Relaxed surfaces of AlIrGe2Ni (P4mm)

Miller indices refer to the conventional cell with roughly a = 3.0 Å, c = 8.4 Å. A slab's termination, or an adsorbate's site, needn't be the most stable one. Unless it was free, the lattice is the bulk crystal's, which may come from another functional.

A (001) slab (2 Al, 4 Ge, 2 Ir and 2 Ni atoms), relaxed in r2SCAN with the first 5 atoms held:
10
Lattice="2.9988 0 0 0 2.9988 0 0 0 28.1592" pbc="T T F"
Ge 0 0 5.683
Ir 1.499 1.499 7.398
Al 0 0 8.829
Ni 1.499 1.499 10.34
Ge 0 0 11.586
Ge 0 0 14.095
Ir 1.499 1.499 15.567
Al 0 0 17.226
Ni 1.499 1.499 18.507
Ge 0 0 20.007

A (001) slab with H added as an adsorbate (10 Al, 20 Ge, 1 H, 10 Ir and 10 Ni atoms), relaxed in r2SCAN with the first 25 atoms held:
51
Lattice="2.9988 5.9976 0 -5.9976 2.9988 0 0 0 28.1592" pbc="T T F"
Ge 0 0 5.683
Ge -2.999 2.999 5.683
Ge 0 2.999 5.683
Ge -2.999 5.998 5.683
Ge 0 5.998 5.683
Ir -1.499 1.499 7.398
Ir -4.498 4.498 7.398
Ir -1.499 4.498 7.398
Ir 1.499 4.498 7.398
Ir -1.499 7.497 7.398
Al 0 0 8.829
Al -2.999 2.999 8.829
Al 0 2.999 8.829
Al -2.999 5.998 8.829
Al 0 5.998 8.829
Ni -1.499 1.499 10.34
Ni -4.498 4.498 10.34
Ni -1.499 4.498 10.34
Ni 1.499 4.498 10.34
Ni -1.499 7.497 10.34
Ge 0 0 11.586
Ge -2.999 2.999 11.586
Ge 0 2.999 11.586
Ge -2.999 5.998 11.586
Ge 0 5.998 11.586
Ge 0 0 14.096
Ge -3.002 3.003 14.107
Ge -0.005 2.995 14.107
Ge -2.994 6.001 14.107
Ge 0.003 5.993 14.107
Ir -1.501 1.5 15.589
Ir -4.497 4.5 15.589
Ir -1.499 4.498 15.582
Ir 1.499 4.496 15.589
Ir -1.497 7.496 15.589
Al 0 0 17.134
Al -2.978 2.973 17.243
Al 0.026 3.019 17.243
Al -3.025 5.977 17.243
Al -0.02 6.024 17.243
Ni -1.407 1.469 18.523
Ni -4.528 4.405 18.523
Ni -1.499 4.498 18.494
Ni 1.53 4.591 18.523
Ni -1.592 7.527 18.523
Ge 0 0 19.826
Ge -2.928 2.973 20.015
Ge 0.026 3.07 20.015
Ge -3.025 5.927 20.015
Ge -0.071 6.024 20.015
H 0 0 21.358

A (001) slab with H added as an adsorbate (10 Al, 20 Ge, 1 H, 10 Ir and 10 Ni atoms), relaxed in r2SCAN with the first 25 atoms held:
51
Lattice="2.9988 5.9976 0 -5.9976 2.9988 0 0 0 28.1592" pbc="T T F"
Ge 0 0 5.667
Ge -2.999 2.999 5.667
Ge 0 2.999 5.667
Ge -2.999 5.998 5.667
Ge 0 5.998 5.667
Ni -1.499 1.499 7.169
Ni -4.498 4.498 7.169
Ni -1.499 4.498 7.169
Ni 1.499 4.498 7.169
Ni -1.499 7.497 7.169
Al 0 0 8.45
Al -2.999 2.999 8.45
Al 0 2.999 8.45
Al -2.999 5.998 8.45
Al 0 5.998 8.45
Ir -1.499 1.499 10.105
Ir -4.498 4.498 10.105
Ir -1.499 4.498 10.105
Ir 1.499 4.498 10.105
Ir -1.499 7.497 10.105
Ge 0 0 11.586
Ge -2.999 2.999 11.586
Ge 0 2.999 11.586
Ge -2.999 5.998 11.586
Ge 0 5.998 11.586
Ge 0 0 14.101
Ge -3.008 3.019 14.097
Ge -0.02 2.99 14.097
Ge -2.979 6.007 14.097
Ge 0.009 5.977 14.097
Ni -1.532 1.508 15.333
Ni -4.49 4.531 15.333
Ni -1.499 4.498 15.338
Ni 1.491 4.466 15.333
Ni -1.467 7.489 15.333
Al 0 0 16.769
Al -3.011 3.01 16.824
Al -0.012 2.987 16.824
Al -2.987 6.01 16.824
Al 0.012 5.986 16.824
Ir -1.503 1.493 18.277
Ir -4.504 4.502 18.277
Ir -1.499 4.498 18.274
Ir 1.505 4.495 18.277
Ir -1.496 7.503 18.277
Ge 0 0 19.686
Ge -2.906 2.967 20.025
Ge 0.032 3.091 20.025
Ge -3.031 5.905 20.025
Ge -0.093 6.03 20.025
H 0 0 21.217

A (001) slab with CO added as an adsorbate (10 Al, 1 C, 20 Ge, 10 Ir, 10 Ni and 1 O atoms), relaxed in r2SCAN with the first 25 atoms held:
52
Lattice="2.9988 5.9976 0 -5.9976 2.9988 0 0 0 28.1592" pbc="T T F"
Ge 0 0 5.683
Ge -2.999 2.999 5.683
Ge 0 2.999 5.683
Ge -2.999 5.998 5.683
Ge 0 5.998 5.683
Ir -1.499 1.499 7.398
Ir -4.498 4.498 7.398
Ir -1.499 4.498 7.398
Ir 1.499 4.498 7.398
Ir -1.499 7.497 7.398
Al 0 0 8.829
Al -2.999 2.999 8.829
Al 0 2.999 8.829
Al -2.999 5.998 8.829
Al 0 5.998 8.829
Ni -1.499 1.499 10.34
Ni -4.498 4.498 10.34
Ni -1.499 4.498 10.34
Ni 1.499 4.498 10.34
Ni -1.499 7.497 10.34
Ge 0 0 11.586
Ge -2.999 2.999 11.586
Ge 0 2.999 11.586
Ge -2.999 5.998 11.586
Ge 0 5.998 11.586
Ge -0.014 0.016 14.103
Ge -3.006 3.001 14.104
Ge -0.001 3.003 14.109
Ge -2.993 6.005 14.104
Ge 0.012 5.992 14.103
Ir -1.504 1.524 15.599
Ir -4.486 4.498 15.598
Ir -1.513 4.508 15.598
Ir 1.501 4.484 15.598
Ir -1.5 7.502 15.58
Al -5.972 2.993 17.149
Al -0.029 6.013 17.15
Al 0 3.003 17.246
Al -2.988 3.011 17.265
Al -3.012 5.994 17.265
Ni -1.488 1.425 18.455
Ni 1.487 4.584 18.456
Ni -4.521 4.453 18.559
Ni -1.476 4.551 18.56
Ni -1.506 7.504 18.611
Ge 0.032 6.024 19.842
Ge 2.962 5.988 19.843
Ge 0.001 3.005 20.021
Ge -2.893 3.028 20.066
Ge -3.108 5.98 20.065
C 1.498 6.007 21.452
O 1.497 6.009 22.611

A (001) slab with CO added as an adsorbate (10 Al, 1 C, 20 Ge, 10 Ir, 10 Ni and 1 O atoms), relaxed in r2SCAN with the first 25 atoms held:
52
Lattice="2.9988 5.9976 0 -5.9976 2.9988 0 0 0 28.1592" pbc="T T F"
Ge 0 0 5.683
Ge -2.999 2.999 5.683
Ge 0 2.999 5.683
Ge -2.999 5.998 5.683
Ge 0 5.998 5.683
Ir -1.499 1.499 7.398
Ir -4.498 4.498 7.398
Ir -1.499 4.498 7.398
Ir 1.499 4.498 7.398
Ir -1.499 7.497 7.398
Al 0 0 8.829
Al -2.999 2.999 8.829
Al 0 2.999 8.829
Al -2.999 5.998 8.829
Al 0 5.998 8.829
Ni -1.499 1.499 10.34
Ni -4.498 4.498 10.34
Ni -1.499 4.498 10.34
Ni 1.499 4.498 10.34
Ni -1.499 7.497 10.34
Ge 0 0 11.586
Ge -2.999 2.999 11.586
Ge 0 2.999 11.586
Ge -2.999 5.998 11.586
Ge 0 5.998 11.586
Ge 0 0.002 14.104
Ge -2.996 3.002 14.104
Ge 0 3.002 14.104
Ge -2.997 6.001 14.104
Ge 0.002 6 14.104
Ir -1.497 1.502 15.573
Ir -4.497 4.5 15.572
Ir -1.498 4.503 15.573
Ir 1.501 4.499 15.574
Ir -1.497 7.501 15.573
Al -5.995 3.001 17.232
Al -2.998 3.004 17.232
Al 0.002 3 17.232
Al -2.998 6.001 17.235
Al 0.001 6.003 17.232
Ni -1.498 1.503 18.506
Ni -4.498 4.499 18.521
Ni -1.495 4.504 18.505
Ni 1.499 4.501 18.506
Ni -1.495 7.504 18.517
Ge -2.986 3.002 20.01
Ge -0.002 3.007 20.015
Ge -2.995 6.004 20.017
Ge 0.003 5.999 20.018
Ge 2.99 5.997 20.01
C -4.513 3.366 23.446
O -4.568 4.468 23.674

A (001) slab with CO added as an adsorbate (10 Al, 1 C, 20 Ge, 10 Ir, 10 Ni and 1 O atoms), relaxed in r2SCAN with the first 25 atoms held:
52
Lattice="2.9988 5.9976 0 -5.9976 2.9988 0 0 0 28.1592" pbc="T T F"
Ge 0 0 5.683
Ge -2.999 2.999 5.683
Ge 0 2.999 5.683
Ge -2.999 5.998 5.683
Ge 0 5.998 5.683
Ir -1.499 1.499 7.398
Ir -4.498 4.498 7.398
Ir -1.499 4.498 7.398
Ir 1.499 4.498 7.398
Ir -1.499 7.497 7.398
Al 0 0 8.829
Al -2.999 2.999 8.829
Al 0 2.999 8.829
Al -2.999 5.998 8.829
Al 0 5.998 8.829
Ni -1.499 1.499 10.34
Ni -4.498 4.498 10.34
Ni -1.499 4.498 10.34
Ni 1.499 4.498 10.34
Ni -1.499 7.497 10.34
Ge 0 0 11.586
Ge -2.999 2.999 11.586
Ge 0 2.999 11.586
Ge -2.999 5.998 11.586
Ge 0 5.998 11.586
Ge -2.999 3.004 14.105
Ge 0.003 2.999 14.105
Ge -3 5.999 14.112
Ge -0.005 6.001 14.105
Ge 2.997 5.995 14.105
Ir -1.5 1.501 15.563
Ir -4.467 4.484 15.612
Ir -1.485 4.532 15.612
Ir 1.482 4.467 15.612
Ir -1.533 7.514 15.612
Al -0.027 2.94 17.206
Al -2.939 2.975 17.206
Al 2.937 6.025 17.207
Al 0.025 6.06 17.206
Al -3 5.999 17.257
Ni -4.473 4.431 18.539
Ni -1.433 4.526 18.539
Ni 1.429 4.474 18.538
Ni -1.525 7.567 18.538
Ge 0.011 2.913 19.875
Ge -2.913 3.012 19.874
Ge 2.912 5.986 19.875
Ge -0.012 6.087 19.874
Ge -3 6.001 20.112
Ni -1.5 1.501 21.028
C -1.498 1.499 22.816
O -1.496 1.497 23.956
